Relaxed structures: I4/mcm Fe2B(001) on Pnma NiSi(001)

2 cells of Fe2B(001) on 3 of NiSi(001), with [010] along [100]; the film is strained by +0.5% and −1.7% in the plane and +0.7% along its normal. The learned potential PET-MAD placed the film on the substrate, for up to three pairs of terminations. DFT then relaxed up to 6 Å on each side of the interface, with the rest of the substrate held and the rest of the film rigid, and the same atoms of each slab alone.

The interface (24 B, 48 Fe, 30 Ni and 30 Si atoms), relaxed in r2SCAN+rVV10:
132
Lattice="0 5.109 0 -9.9855 0 0 0 0 40.32" pbc="T T F"
Si -7.488 0.936 7.101
Si -4.159 0.936 7.101
Si -0.831 0.936 7.101
Ni -9.154 2.421 7.517
Ni -5.825 2.421 7.517
Ni -2.497 2.421 7.517
Ni -9.153 5.022 8.18
Ni -5.824 5.022 8.18
Ni -2.496 5.022 8.18
Si -7.489 3.463 8.655
Si -4.161 3.463 8.655
Si -0.832 3.463 8.655
Si -9.153 1.612 9.672
Si -5.825 1.612 9.672
Si -2.496 1.612 9.672
Ni -7.489 0.024 10.227
Ni -4.161 0.024 10.227
Ni -0.832 0.024 10.227
Ni -7.489 2.599 10.888
Ni -4.161 2.599 10.888
Ni -0.832 2.599 10.888
Si -9.153 4.193 11.484
Si -5.824 4.193 11.484
Si -2.496 4.193 11.484
Si -7.489 0.914 12.399
Si -4.161 0.914 12.399
Si -0.832 0.914 12.399
Ni -9.153 2.513 12.988
Ni -5.825 2.513 12.988
Ni -2.496 2.513 12.988
Ni -9.153 5.068 13.67
Ni -5.825 5.068 13.67
Ni -2.496 5.068 13.67
Si -7.489 3.469 14.259
Si -4.161 3.469 14.259
Si -0.832 3.469 14.259
Si -9.124 1.634 15.203
Si -5.848 1.635 15.202
Si -2.515 1.641 15.183
Ni -4.194 0.026 15.786
Ni -0.858 0.056 15.765
Ni -7.479 0.037 15.851
Ni -4.19 2.586 16.434
Ni -0.817 2.64 16.402
Ni -7.471 2.623 16.494
Si -2.528 4.128 17.045
Si -9.192 4.237 17.118
Si -5.821 4.135 17.215
Si -4.083 0.864 17.949
Si -0.946 1.037 17.894
Si -7.569 0.935 18.05
Ni -2.673 2.478 18.599
Ni -8.97 2.609 18.658
Ni -6.318 2.626 19.149
Ni -5.714 0.144 19.219
Ni -9.583 0.068 19.279
Ni -2.324 4.938 19.256
Si -0.85 3.165 19.675
Si -7.665 4.267 19.799
Si -4.272 3.632 19.879
B -1.744 1.165 20.611
B -6.809 1.098 20.677
Fe -5.123 2.002 21.443
Fe -2.65 2.845 21.373
Fe -3.495 0.278 21.479
Fe -0.063 1.988 21.523
Fe -7.726 2.753 21.517
Fe -0.857 4.569 21.507
Fe -8.481 0.247 21.641
Fe -5.926 4.477 21.557
B -6.777 1.094 22.546
B -1.775 1.154 22.473
B -4.266 3.664 22.648
B -9.276 3.672 22.687
Fe -5.111 0.283 23.626
Fe -3.421 1.959 23.576
Fe -5.949 2.777 23.624
Fe -0.987 2.808 23.625
Fe -2.588 4.564 23.602
Fe -0.15 0.294 23.661
Fe -8.422 1.959 23.664
Fe -7.568 4.521 23.676
B -4.273 3.671 24.62
B -9.281 3.678 24.658
B -6.77 1.117 24.753
B -1.795 1.127 24.757
Fe -3.463 0.254 25.743
Fe -2.633 2.828 25.742
Fe -8.455 0.259 25.764
Fe -5.097 1.989 25.75
Fe -0.118 1.992 25.756
Fe -7.615 2.828 25.767
Fe -5.932 4.52 25.757
Fe -0.955 4.52 25.764
B -6.778 1.123 26.818
B -1.785 1.123 26.818
B -9.274 3.677 26.818
B -4.281 3.677 26.818
Fe -5.115 0.269 27.881
Fe -0.122 0.269 27.881
Fe -8.44 1.976 27.881
Fe -3.447 1.976 27.881
Fe -5.944 2.824 27.881
Fe -0.951 2.824 27.881
Fe -7.612 4.53 27.881
Fe -2.619 4.53 27.881
B -6.778 1.123 28.944
B -1.785 1.123 28.944
B -9.274 3.677 28.944
B -4.281 3.677 28.944
Fe -8.44 0.269 30.008
Fe -3.447 0.269 30.008
Fe -5.115 1.976 30.008
Fe -0.122 1.976 30.008
Fe -7.612 2.824 30.008
Fe -2.619 2.824 30.008
Fe -5.944 4.53 30.008
Fe -0.951 4.53 30.008
B -6.778 1.123 31.071
B -1.785 1.123 31.071
B -9.274 3.677 31.071
B -4.281 3.677 31.071
Fe -5.115 0.269 32.134
Fe -0.122 0.269 32.134
Fe -8.44 1.976 32.134
Fe -3.447 1.976 32.134
Fe -5.944 2.824 32.134
Fe -0.951 2.824 32.134
Fe -7.612 4.53 32.134
Fe -2.619 4.53 32.134
B -9.274 3.677 33.197
B -4.281 3.677 33.197

The strained slab of I4/mcm Fe2B(001) alone (24 B and 48 Fe atoms), relaxed in r2SCAN+rVV10:
72
Lattice="0 5.109 0 -9.9855 0 0 0 0 25.92" pbc="T T F"
B -6.785 1.14 6.917
B -1.792 1.14 6.917
Fe -8.445 0.244 7.634
Fe -3.453 0.244 7.634
Fe -5.124 2.035 7.634
Fe -0.132 2.035 7.634
Fe -7.662 2.833 7.628
Fe -2.669 2.833 7.628
Fe -5.908 4.557 7.628
Fe -0.915 4.557 7.628
B -6.785 1.14 8.739
B -1.792 1.14 8.739
B -9.281 3.695 8.768
B -4.289 3.695 8.768
Fe -5.124 0.292 9.771
Fe -0.131 0.292 9.771
Fe -8.446 1.988 9.771
Fe -3.454 1.988 9.771
Fe -5.965 2.832 9.769
Fe -0.972 2.832 9.769
Fe -7.605 4.557 9.769
Fe -2.613 4.557 9.769
B -6.785 1.14 10.849
B -1.792 1.14 10.849
B -9.281 3.695 10.784
B -4.289 3.695 10.784
Fe -8.456 0.279 11.894
Fe -3.463 0.279 11.894
Fe -5.114 2.001 11.894
Fe -0.121 2.001 11.894
Fe -7.62 2.843 11.895
Fe -2.627 2.843 11.895
Fe -5.95 4.546 11.895
Fe -0.958 4.546 11.895
B -6.785 1.14 12.96
B -1.792 1.14 12.96
B -9.281 3.695 12.96
B -4.289 3.695 12.96
Fe -5.122 0.287 14.023
Fe -0.13 0.287 14.023
Fe -8.447 1.994 14.023
Fe -3.455 1.994 14.023
Fe -5.951 2.841 14.023
Fe -0.958 2.841 14.023
Fe -7.619 4.548 14.023
Fe -2.626 4.548 14.023
B -6.785 1.14 15.087
B -1.792 1.14 15.087
B -9.281 3.695 15.087
B -4.289 3.695 15.087
Fe -8.447 0.287 16.15
Fe -3.455 0.287 16.15
Fe -5.122 1.994 16.15
Fe -0.13 1.994 16.15
Fe -7.619 2.841 16.15
Fe -2.626 2.841 16.15
Fe -5.951 4.548 16.15
Fe -0.958 4.548 16.15
B -6.785 1.14 17.213
B -1.792 1.14 17.213
B -9.281 3.695 17.213
B -4.289 3.695 17.213
Fe -5.122 0.287 18.277
Fe -0.13 0.287 18.277
Fe -8.447 1.994 18.277
Fe -3.455 1.994 18.277
Fe -5.951 2.841 18.277
Fe -0.958 2.841 18.277
Fe -7.619 4.548 18.277
Fe -2.626 4.548 18.277
B -9.281 3.695 19.34
B -4.289 3.695 19.34

The interface (24 B, 48 Fe, 30 Ni and 30 Si atoms), relaxed in r2SCAN+rVV10:
132
Lattice="0 5.109 0 -9.9855 0 0 0 0 38.4" pbc="T T F"
Si -7.488 0.936 6.559
Si -4.159 0.936 6.559
Si -0.831 0.936 6.559
Ni -9.154 2.421 6.976
Ni -5.825 2.421 6.976
Ni -2.497 2.421 6.976
Ni -9.153 5.022 7.638
Ni -5.824 5.022 7.638
Ni -2.496 5.022 7.638
Si -7.489 3.463 8.113
Si -4.161 3.463 8.113
Si -0.832 3.463 8.113
Si -9.153 1.612 9.13
Si -5.825 1.612 9.13
Si -2.496 1.612 9.13
Ni -7.489 0.024 9.686
Ni -4.161 0.024 9.686
Ni -0.832 0.024 9.686
Ni -7.489 2.599 10.346
Ni -4.161 2.599 10.346
Ni -0.832 2.599 10.346
Si -9.153 4.193 10.943
Si -5.824 4.193 10.943
Si -2.496 4.193 10.943
Si -7.489 0.914 11.857
Si -4.161 0.914 11.857
Si -0.832 0.914 11.857
Ni -9.153 2.513 12.446
Ni -5.825 2.513 12.446
Ni -2.496 2.513 12.446
Ni -9.153 5.068 13.129
Ni -5.825 5.068 13.129
Ni -2.496 5.068 13.129
Si -7.489 3.469 13.717
Si -4.161 3.469 13.717
Si -0.832 3.469 13.717
Si -5.824 1.622 14.632
Si -2.433 1.614 14.668
Si -9.207 1.654 14.659
Ni -7.608 0.017 15.21
Ni -4.106 0.048 15.24
Ni -0.744 5.104 15.444
Ni -7.504 2.582 15.823
Ni -4.12 2.621 15.826
Ni -0.845 2.583 16.019
Si -5.834 4.212 16.417
Si -2.501 4.153 16.667
Si -9.096 4.002 16.855
Si -7.439 0.819 17.277
Si -4.116 1.034 17.383
Si -0.832 0.948 17.673
Ni -5.868 2.43 17.697
Ni -2.313 2.574 18.408
Ni -5.681 5.049 18.689
Ni -2.863 5.064 18.796
Ni -8.8 0.075 18.926
Ni -9.518 2.563 18.942
Si -4.453 3.134 19.23
Si -7.182 1.812 19.399
Si -0.883 4.254 19.385
B -7.855 3.636 20.242
B -0.207 1.042 20.317
B -5.258 1.126 20.305
B -2.706 3.628 20.294
Fe -6.909 0.167 21.121
Fe -3.59 1.944 21.128
Fe -4.394 4.568 21.098
Fe -1.914 0.234 21.227
Fe -1.107 2.686 21.16
Fe -6.094 2.817 21.194
Fe -8.587 1.908 21.257
Fe -9.416 4.45 21.265
B -5.256 1.094 22.23
B -2.756 3.628 22.213
B -0.263 1.055 22.303
B -7.748 3.626 22.29
Fe -8.57 0.214 23.329
Fe -3.591 0.224 23.285
Fe -6.915 1.922 23.302
Fe -1.941 1.925 23.305
Fe -9.42 2.763 23.328
Fe -4.423 2.792 23.286
Fe -6.077 4.497 23.291
Fe -1.092 4.465 23.316
B -5.247 1.078 24.38
B -0.263 1.066 24.377
B -7.74 3.623 24.371
B -2.76 3.63 24.385
Fe -6.912 0.219 25.427
Fe -1.92 0.219 25.427
Fe -8.58 1.926 25.427
Fe -3.588 1.926 25.427
Fe -6.084 2.773 25.427
Fe -1.091 2.773 25.427
Fe -9.409 4.48 25.427
Fe -4.416 4.48 25.427
B -5.25 1.072 26.491
B -0.257 1.072 26.491
B -7.746 3.627 26.491
B -2.754 3.627 26.491
Fe -8.58 0.219 27.554
Fe -3.588 0.219 27.554
Fe -6.912 1.926 27.554
Fe -1.92 1.926 27.554
Fe -9.409 2.773 27.554
Fe -4.416 2.773 27.554
Fe -6.084 4.48 27.554
Fe -1.091 4.48 27.554
B -5.25 1.072 28.617
B -0.257 1.072 28.617
B -7.746 3.627 28.617
B -2.754 3.627 28.617
Fe -6.912 0.219 29.681
Fe -1.92 0.219 29.681
Fe -8.58 1.926 29.681
Fe -3.588 1.926 29.681
Fe -6.084 2.773 29.681
Fe -1.091 2.773 29.681
Fe -9.409 4.48 29.681
Fe -4.416 4.48 29.681
B -5.25 1.072 30.744
B -0.257 1.072 30.744
B -7.746 3.627 30.744
B -2.754 3.627 30.744
Fe -8.58 0.219 31.807
Fe -3.588 0.219 31.807
Fe -6.912 1.926 31.807
Fe -1.92 1.926 31.807
Fe -9.409 2.773 31.807
Fe -4.416 2.773 31.807
Fe -6.084 4.48 31.807
Fe -1.091 4.48 31.807

The strained slab of I4/mcm Fe2B(001) alone (24 B and 48 Fe atoms), relaxed in r2SCAN+rVV10:
72
Lattice="0 5.109 0 -9.9855 0 0 0 0 25.6" pbc="T T F"
B -5.235 1.071 7.29
B -0.242 1.071 7.29
B -7.731 3.625 7.29
B -2.739 3.625 7.29
Fe -6.891 0.205 7.978
Fe -1.898 0.205 7.978
Fe -8.572 1.937 7.978
Fe -3.579 1.937 7.978
Fe -6.075 2.759 7.978
Fe -1.083 2.759 7.978
Fe -9.387 4.492 7.978
Fe -4.395 4.492 7.978
B -5.235 1.071 9.139
B -0.242 1.071 9.139
B -7.731 3.626 9.139
B -2.739 3.626 9.139
Fe -8.559 0.217 10.139
Fe -3.566 0.217 10.139
Fe -6.904 1.925 10.139
Fe -1.912 1.925 10.139
Fe -9.401 2.772 10.139
Fe -4.408 2.772 10.139
Fe -6.062 4.479 10.139
Fe -1.069 4.479 10.139
B -5.235 1.071 11.201
B -0.242 1.071 11.201
B -7.731 3.626 11.201
B -2.739 3.626 11.201
Fe -6.897 0.218 12.268
Fe -1.905 0.218 12.268
Fe -8.565 1.925 12.268
Fe -3.573 1.925 12.268
Fe -6.069 2.772 12.268
Fe -1.076 2.772 12.268
Fe -9.394 4.479 12.268
Fe -4.401 4.479 12.268
B -5.235 1.071 13.332
B -0.242 1.071 13.332
B -7.731 3.626 13.332
B -2.739 3.626 13.332
Fe -8.565 0.218 14.395
Fe -3.573 0.218 14.395
Fe -6.897 1.925 14.395
Fe -1.905 1.925 14.395
Fe -9.394 2.772 14.395
Fe -4.401 2.772 14.395
Fe -6.069 4.479 14.395
Fe -1.076 4.479 14.395
B -5.235 1.071 15.458
B -0.242 1.071 15.458
B -7.731 3.626 15.458
B -2.739 3.626 15.458
Fe -6.897 0.218 16.522
Fe -1.905 0.218 16.522
Fe -8.565 1.925 16.522
Fe -3.573 1.925 16.522
Fe -6.069 2.772 16.522
Fe -1.076 2.772 16.522
Fe -9.394 4.479 16.522
Fe -4.401 4.479 16.522
B -5.235 1.071 17.585
B -0.242 1.071 17.585
B -7.731 3.626 17.585
B -2.739 3.626 17.585
Fe -8.565 0.218 18.648
Fe -3.573 0.218 18.648
Fe -6.897 1.925 18.648
Fe -1.905 1.925 18.648
Fe -9.394 2.772 18.648
Fe -4.401 2.772 18.648
Fe -6.069 4.479 18.648
Fe -1.076 4.479 18.648

The interface (24 B, 48 Fe, 30 Ni and 30 Si atoms), relaxed in r2SCAN+rVV10:
132
Lattice="0 5.109 0 -9.9855 0 0 0 0 40.32" pbc="T T F"
Si -7.488 0.936 7.159
Si -4.159 0.936 7.159
Si -0.831 0.936 7.159
Ni -9.154 2.421 7.575
Ni -5.825 2.421 7.575
Ni -2.497 2.421 7.575
Ni -9.153 5.022 8.238
Ni -5.824 5.022 8.238
Ni -2.496 5.022 8.238
Si -7.489 3.463 8.713
Si -4.161 3.463 8.713
Si -0.832 3.463 8.713
Si -9.153 1.612 9.73
Si -5.825 1.612 9.73
Si -2.496 1.612 9.73
Ni -7.489 0.024 10.285
Ni -4.161 0.024 10.285
Ni -0.832 0.024 10.285
Ni -7.489 2.599 10.946
Ni -4.161 2.599 10.946
Ni -0.832 2.599 10.946
Si -9.153 4.193 11.542
Si -5.824 4.193 11.542
Si -2.496 4.193 11.542
Si -7.489 0.914 12.457
Si -4.161 0.914 12.457
Si -0.832 0.914 12.457
Ni -9.153 2.513 13.046
Ni -5.825 2.513 13.046
Ni -2.496 2.513 13.046
Ni -9.153 5.068 13.728
Ni -5.825 5.068 13.728
Ni -2.496 5.068 13.728
Si -7.489 3.469 14.317
Si -4.161 3.469 14.317
Si -0.832 3.469 14.317
Si -5.814 1.628 15.245
Si -9.145 1.641 15.258
Si -2.528 1.636 15.264
Ni -7.493 0.041 15.823
Ni -0.834 0.047 15.825
Ni -4.168 0.028 15.878
Ni -7.445 2.596 16.497
Ni -4.201 2.585 16.535
Ni -0.852 2.611 16.486
Si -9.15 4.175 17.095
Si -2.492 4.191 17.146
Si -5.85 4.202 17.17
Si -7.554 0.913 18.024
Si -0.775 1.007 18.035
Si -4.177 0.877 18.137
Ni -9.021 2.507 18.578
Ni -5.75 2.549 18.748
Ni -2.697 2.502 18.669
Ni -5.999 0.045 19.293
Ni -9.248 4.981 19.278
Ni -2.261 5.086 19.291
Si -0.839 3.267 19.585
Si -4.151 3.933 19.69
Si -7.453 3.503 20.007
Fe -6.407 1.676 21.311
Fe -1.537 1.702 21.333
Fe -9.172 2.523 21.279
Fe -8.254 0.163 21.508
Fe -4.057 2.455 21.487
Fe -5.672 4.294 21.532
Fe -0.803 4.434 21.549
Fe -3.329 0.023 21.561
B -7.447 3.433 22.294
B -2.446 3.444 22.537
B -9.915 0.929 22.62
B -4.949 0.86 22.673
Fe -8.222 1.82 23.515
Fe -0.786 2.624 23.537
Fe -1.623 0.048 23.611
Fe -3.253 1.761 23.599
Fe -5.833 2.6 23.563
Fe -9.056 4.269 23.569
Fe -4.104 4.256 23.641
Fe -6.653 5.099 23.584
B -9.903 0.912 24.563
B -4.946 0.894 24.598
B -2.424 3.451 24.673
B -7.432 3.449 24.758
Fe -8.267 0.066 25.703
Fe -3.262 0.059 25.724
Fe -6.586 1.743 25.709
Fe -1.578 1.756 25.699
Fe -9.102 2.58 25.7
Fe -4.107 2.589 25.713
Fe -5.748 4.319 25.718
Fe -0.747 4.317 25.708
B -9.923 0.9 26.774
B -4.93 0.9 26.774
B -7.426 3.454 26.774
B -2.433 3.454 26.774
Fe -6.592 0.047 27.837
Fe -1.599 0.047 27.837
Fe -8.26 1.753 27.837
Fe -3.267 1.753 27.837
Fe -5.764 2.601 27.837
Fe -0.771 2.601 27.837
Fe -9.089 4.308 27.837
Fe -4.096 4.308 27.837
B -9.923 0.9 28.901
B -4.93 0.9 28.901
B -7.426 3.454 28.901
B -2.433 3.454 28.901
Fe -8.26 0.047 29.964
Fe -3.267 0.047 29.964
Fe -6.592 1.753 29.964
Fe -1.599 1.753 29.964
Fe -9.089 2.601 29.964
Fe -4.096 2.601 29.964
Fe -5.764 4.308 29.964
Fe -0.771 4.308 29.964
B -9.923 0.9 31.027
B -4.93 0.9 31.027
B -7.426 3.454 31.027
B -2.433 3.454 31.027
Fe -6.592 0.047 32.09
Fe -1.599 0.047 32.09
Fe -8.26 1.753 32.09
Fe -3.267 1.753 32.09
Fe -5.764 2.601 32.09
Fe -0.771 2.601 32.09
Fe -9.089 4.308 32.09
Fe -4.096 4.308 32.09
B -9.923 0.9 33.154
B -4.93 0.9 33.154
B -7.426 3.454 33.154
B -2.433 3.454 33.154

The strained slab of I4/mcm Fe2B(001) alone (24 B and 48 Fe atoms), relaxed in r2SCAN+rVV10:
72
Lattice="0 5.109 0 -9.9855 0 0 0 0 25.6" pbc="T T F"
Fe -8.298 0.045 6.956
Fe -3.305 0.045 6.956
Fe -6.563 1.823 6.956
Fe -1.571 1.823 6.956
Fe -9.059 2.6 6.956
Fe -4.066 2.6 6.956
Fe -5.802 4.377 6.957
Fe -0.809 4.377 6.957
B -9.927 0.934 8.029
B -4.934 0.934 8.029
B -7.43 3.488 8.03
B -2.438 3.488 8.03
Fe -6.6 0.077 9.078
Fe -1.607 0.077 9.078
Fe -8.261 1.79 9.078
Fe -3.268 1.79 9.078
Fe -5.765 2.631 9.078
Fe -0.772 2.631 9.078
Fe -9.097 4.345 9.078
Fe -4.104 4.345 9.078
B -9.927 0.934 10.129
B -4.934 0.934 10.129
B -7.431 3.488 10.129
B -2.438 3.488 10.129
Fe -8.261 0.078 11.204
Fe -3.268 0.078 11.204
Fe -6.6 1.789 11.204
Fe -1.607 1.789 11.204
Fe -9.096 2.633 11.204
Fe -4.103 2.633 11.204
Fe -5.765 4.344 11.204
Fe -0.772 4.344 11.204
B -9.927 0.934 12.268
B -4.934 0.934 12.268
B -7.431 3.488 12.268
B -2.438 3.488 12.268
Fe -6.597 0.08 13.332
Fe -1.604 0.08 13.332
Fe -8.264 1.787 13.332
Fe -3.272 1.787 13.332
Fe -5.768 2.635 13.332
Fe -0.775 2.635 13.332
Fe -9.093 4.341 13.332
Fe -4.1 4.341 13.332
B -9.927 0.934 14.395
B -4.934 0.934 14.395
B -7.431 3.488 14.395
B -2.438 3.488 14.395
Fe -8.264 0.08 15.458
Fe -3.272 0.08 15.458
Fe -6.597 1.787 15.458
Fe -1.604 1.787 15.458
Fe -9.093 2.635 15.458
Fe -4.1 2.635 15.458
Fe -5.768 4.341 15.458
Fe -0.775 4.341 15.458
B -9.927 0.934 16.522
B -4.934 0.934 16.522
B -7.431 3.488 16.522
B -2.438 3.488 16.522
Fe -6.597 0.08 17.585
Fe -1.604 0.08 17.585
Fe -8.264 1.787 17.585
Fe -3.272 1.787 17.585
Fe -5.768 2.635 17.585
Fe -0.775 2.635 17.585
Fe -9.093 4.341 17.585
Fe -4.1 4.341 17.585
B -9.927 0.934 18.648
B -4.934 0.934 18.648
B -7.431 3.488 18.648
B -2.438 3.488 18.648
